Relaxed structures: P63mc CdS(0001)A on P-3m1 BaMg2Sb2(0001)

4 cells of CdS(0001)A on 3 of BaMg2Sb2(0001), with [2-1-10] along [1-100]; the film is strained by −0.3% and −0.3% in the plane and +0.3% along its normal. The learned potential PET-MAD placed the film on the substrate, for up to three pairs of terminations. DFT then relaxed up to 6 Å on each side of the interface, with the rest of the substrate held and the rest of the film rigid, and the same atoms of each slab alone.

The interface (9 Ba, 28 Cd, 18 Mg, 28 S and 18 Sb atoms), relaxed in r2SCAN+rVV10:
101
Lattice="0 8.2721 0 -7.1638 -4.136 0 0 0 60.48" pbc="T T F"
Mg -4.78 -2.755 7.261
Mg -2.392 1.381 7.261
Mg -0.004 5.517 7.261
Sb -2.39 -1.378 7.794
Sb -4.778 2.758 7.794
Sb -0.002 2.758 7.794
Ba -7.162 -4.133 10.099
Ba -4.774 0.003 10.099
Ba -2.387 4.139 10.099
Sb -4.776 -2.757 12.281
Sb -2.388 1.379 12.281
Sb 0 5.515 12.281
Mg -2.388 -1.379 13.159
Mg -4.776 2.757 13.159
Mg 0 2.757 13.159
Mg -4.776 -2.757 15.177
Mg -2.388 1.379 15.177
Mg 0 5.515 15.177
Sb -2.388 -1.379 16.055
Sb -4.776 2.757 16.055
Sb 0 2.757 16.055
Ba -4.776 0 18.243
Ba 0 0 18.243
Ba -2.388 4.136 18.243
Sb -4.776 -2.757 20.43
Sb -2.388 1.379 20.43
Sb 0 5.515 20.43
Mg -2.388 -1.379 21.308
Mg -4.776 2.757 21.308
Mg 0 2.757 21.308
Mg -4.776 -2.757 23.326
Mg -2.388 1.379 23.326
Mg 0 5.515 23.326
Sb -2.388 -1.379 24.204
Sb -4.776 2.757 24.204
Sb 0 2.757 24.204
Ba -4.732 0.005 26.375
Ba -2.41 4.168 26.372
Ba -0.012 8.225 26.371
Sb -2.395 1.345 28.575
Sb -4.739 5.505 28.574
Sb -0.005 5.538 28.595
Mg -7.156 -1.388 28.889
Mg -4.759 2.751 29.251
Mg -2.327 6.852 30.612
Cd -5.762 -3.235 31.232
Cd -6.201 0.696 31.23
Cd -2.253 2.466 31.229
S -4.745 2.739 31.919
S -4.563 -1.113 31.979
S -0.985 0.38 31.974
S -1.474 4.775 31.988
Cd -4.69 -1.31 34.484
Cd -1.06 0.554 34.483
Cd -4.728 2.714 34.52
Cd -1.257 4.742 34.494
S -6.005 0.687 35.329
S -2.333 2.608 35.329
S -5.838 4.84 35.328
S -2.334 6.845 35.381
Cd -5.915 0.646 37.871
Cd -2.333 2.714 37.871
Cd -5.915 4.782 37.871
Cd -2.333 6.85 37.871
S -4.721 -1.421 38.727
S -1.139 0.647 38.727
S -4.721 2.715 38.727
S -1.139 4.783 38.727
Cd -4.718 -1.423 41.266
Cd -1.136 0.645 41.266
Cd -4.718 2.713 41.266
Cd -1.136 4.781 41.266
S -5.912 0.646 42.117
S -2.33 2.714 42.117
S -5.912 4.782 42.117
S -2.33 6.85 42.117
Cd -5.915 0.646 44.653
Cd -2.333 2.714 44.653
Cd -5.915 4.782 44.653
Cd -2.333 6.85 44.653
S -4.721 -1.421 45.509
S -1.139 0.647 45.509
S -4.721 2.715 45.509
S -1.139 4.783 45.509
Cd -4.718 -1.423 48.047
Cd -1.136 0.645 48.047
Cd -4.718 2.713 48.047
Cd -1.136 4.781 48.047
S -5.907 0.65 48.82
S -2.335 2.715 48.824
S -5.909 4.776 48.823
S -2.331 6.85 49.022
Cd -5.814 0.818 51.324
Cd -2.534 2.716 51.325
Cd -5.829 4.61 51.327
Cd -2.342 6.854 51.628
S -4.822 -1.422 52.277
S -1.099 0.727 52.272
S -1.096 4.705 52.264
S -4.725 2.716 52.452
Cd -7.118 -1.417 53.241

The strained slab of P63mc CdS(0001)A alone (28 Cd and 28 S atoms), relaxed in r2SCAN+rVV10:
56
Lattice="0 8.2721 0 -7.1638 -4.136 0 0 0 34.56" pbc="T T F"
Cd -5.98 -3.359 6.59
S -4.487 -1.427 6.65
S -1.236 0.446 6.642
Cd -5.986 0.501 6.597
Cd -2.153 2.709 6.592
S -4.704 2.706 6.704
S -1.24 4.973 6.651
Cd -4.654 -1.438 9.169
Cd -1.16 0.578 9.162
Cd -1.159 4.82 9.172
Cd -4.709 2.701 9.284
S -5.917 0.613 10.054
S -2.297 2.699 10.054
S -5.92 4.789 10.053
S -2.325 6.838 10.117
Cd -5.91 0.631 12.6
Cd -2.328 2.699 12.6
Cd -5.91 4.767 12.6
Cd -2.328 6.835 12.6
S -4.716 -1.436 13.456
S -1.134 0.632 13.456
S -4.716 2.7 13.456
S -1.134 4.768 13.456
Cd -4.712 -1.437 15.994
Cd -1.131 0.631 15.994
Cd -4.712 2.699 15.994
Cd -1.131 4.767 15.994
S -5.907 0.631 16.845
S -2.325 2.699 16.845
S -5.907 4.767 16.845
S -2.325 6.835 16.845
Cd -5.91 0.631 19.382
Cd -2.328 2.699 19.382
Cd -5.91 4.767 19.382
Cd -2.328 6.835 19.382
S -4.716 -1.436 20.237
S -1.134 0.632 20.237
S -4.716 2.7 20.237
S -1.134 4.768 20.237
Cd -4.712 -1.437 22.776
Cd -1.131 0.631 22.776
Cd -4.712 2.699 22.776
Cd -1.131 4.767 22.776
S -5.902 0.635 23.549
S -2.33 2.7 23.552
S -5.903 4.762 23.552
S -2.326 6.836 23.751
Cd -5.808 0.803 26.053
Cd -2.529 2.702 26.053
Cd -5.824 4.595 26.056
Cd -2.337 6.839 26.357
S -4.817 -1.437 27.006
S -1.094 0.712 27.001
S -1.09 4.691 26.993
S -4.72 2.702 27.18
Cd -7.113 -1.432 27.97

The interface (9 Ba, 28 Cd, 18 Mg, 28 S and 18 Sb atoms), relaxed in r2SCAN+rVV10:
101
Lattice="0 8.2721 0 -7.1638 -4.136 0 0 0 60.48" pbc="T T F"
Mg -4.78 -2.755 7.487
Mg -2.392 1.381 7.487
Mg -0.004 5.517 7.487
Sb -2.39 -1.378 8.021
Sb -4.778 2.758 8.021
Sb -0.002 2.758 8.021
Ba -7.162 -4.133 10.325
Ba -4.774 0.003 10.325
Ba -2.387 4.139 10.325
Sb -4.776 -2.757 12.508
Sb -2.388 1.379 12.508
Sb 0 5.515 12.508
Mg -2.388 -1.379 13.385
Mg -4.776 2.757 13.385
Mg 0 2.757 13.385
Mg -4.776 -2.757 15.403
Mg -2.388 1.379 15.403
Mg 0 5.515 15.403
Sb -2.388 -1.379 16.281
Sb -4.776 2.757 16.281
Sb 0 2.757 16.281
Ba -4.776 0 18.469
Ba 0 0 18.469
Ba -2.388 4.136 18.469
Sb -4.776 -2.757 20.657
Sb -2.388 1.379 20.657
Sb 0 5.515 20.657
Mg -2.388 -1.379 21.534
Mg -4.776 2.757 21.534
Mg 0 2.757 21.534
Mg -4.776 -2.757 23.552
Mg -2.388 1.379 23.552
Mg 0 5.515 23.552
Sb -2.388 -1.379 24.43
Sb -4.776 2.757 24.43
Sb 0 2.757 24.43
Ba -7.162 -4.135 26.639
Ba -4.778 0.006 26.615
Ba -2.388 4.142 26.567
Sb -2.744 1.63 28.809
Sb -0.029 5.092 28.82
Sb -4.381 5.71 28.82
Mg -7.106 -1.741 29.444
Mg -2.091 -1.131 29.455
Mg -5.121 2.9 29.458
S -7.158 -4.126 29.877
Cd -3.101 1.899 31.627
Cd -0.061 4.641 31.633
Cd -3.959 5.91 31.63
Cd -7.149 -4.118 32.41
S -2.377 4.149 32.625
S -6.196 -1.795 32.681
S -2.477 -0.326 32.675
S -5.613 2.164 32.672
Cd -5.941 -2.029 35.202
Cd -2.407 0.011 35.199
Cd -5.939 2.053 35.198
Cd -2.375 4.148 35.152
S -7.15 -4.123 36.034
S -3.568 -2.055 36.034
S -7.15 0.013 36.034
S -3.568 2.081 36.034
Cd -7.153 -4.123 38.57
Cd -3.571 -2.055 38.57
Cd -7.153 0.013 38.57
Cd -3.571 2.081 38.57
S -5.959 -2.054 39.426
S -2.377 0.014 39.426
S -5.959 2.082 39.426
S -2.377 4.15 39.426
Cd -5.955 -2.055 41.965
Cd -2.373 0.013 41.965
Cd -5.955 2.081 41.965
Cd -2.373 4.149 41.965
S -7.15 -4.123 42.815
S -3.568 -2.055 42.815
S -7.15 0.013 42.815
S -3.568 2.081 42.815
Cd -7.153 -4.123 45.352
Cd -3.571 -2.055 45.352
Cd -7.153 0.013 45.352
Cd -3.571 2.081 45.352
S -5.959 -2.054 46.208
S -2.377 0.014 46.208
S -5.959 2.082 46.208
S -2.377 4.15 46.208
Cd -5.971 -2.043 48.747
Cd -2.384 0.014 48.746
Cd -5.969 2.074 48.747
Cd -2.374 4.15 48.748
S -7.159 0.016 49.54
S -3.575 -2.047 49.594
S -0.002 0.016 49.588
S -3.574 2.076 49.592
Cd -3.809 2.465 52.083
Cd -6.721 4.156 52.081
Cd -0.003 4.154 52.103
Cd -3.806 5.841 52.086
S -6 -2.001 53.072
S -6.004 2.037 53.076
S -2.337 4.152 53.069

The strained slab of P63mc CdS(0001)A alone (28 Cd and 28 S atoms), relaxed in r2SCAN+rVV10:
56
Lattice="0 8.2721 0 -7.1638 -4.136 0 0 0 36" pbc="T T F"
S -1.173 6.233 6.501
Cd -0.099 4.375 7.978
Cd -3.32 6.233 7.98
Cd -0.099 8.09 7.978
S -5.951 -2.042 8.583
Cd -3.557 2.101 9.008
S -2.36 0.014 9.182
S -5.962 2.094 9.183
S -2.355 4.182 9.189
Cd -5.952 -2.046 11.289
Cd -2.355 -0.002 11.688
Cd -5.98 2.091 11.689
Cd -2.355 4.184 11.694
S -7.144 -4.112 12.439
S -3.562 -2.043 12.439
S -7.144 0.024 12.439
S -3.562 2.092 12.439
Cd -7.148 -4.112 14.976
Cd -3.566 -2.044 14.976
Cd -7.148 0.024 14.976
Cd -3.566 2.092 14.976
S -5.953 -2.043 15.831
S -2.372 0.025 15.831
S -5.953 2.093 15.831
S -2.372 4.161 15.831
Cd -5.95 -2.044 18.37
Cd -2.368 0.024 18.37
Cd -5.95 2.092 18.37
Cd -2.368 4.16 18.37
S -7.144 -4.112 19.221
S -3.562 -2.043 19.221
S -7.144 0.024 19.221
S -3.562 2.092 19.221
Cd -7.148 -4.112 21.758
Cd -3.566 -2.044 21.758
Cd -7.148 0.024 21.758
Cd -3.566 2.092 21.758
S -5.953 -2.043 22.613
S -2.372 0.025 22.613
S -5.953 2.093 22.613
S -2.372 4.161 22.613
Cd -5.965 -2.032 25.152
Cd -2.379 0.025 25.152
Cd -5.964 2.085 25.152
Cd -2.369 4.161 25.153
S -7.154 0.027 25.946
S -7.16 -4.109 25.994
S -3.57 -2.036 25.999
S -3.569 2.088 25.998
Cd -7.161 0.029 28.509
Cd -3.804 2.476 28.488
Cd -6.716 4.167 28.487
Cd -3.801 5.852 28.491
S -5.994 -1.99 29.478
S -5.998 2.048 29.481
S -2.332 4.163 29.474
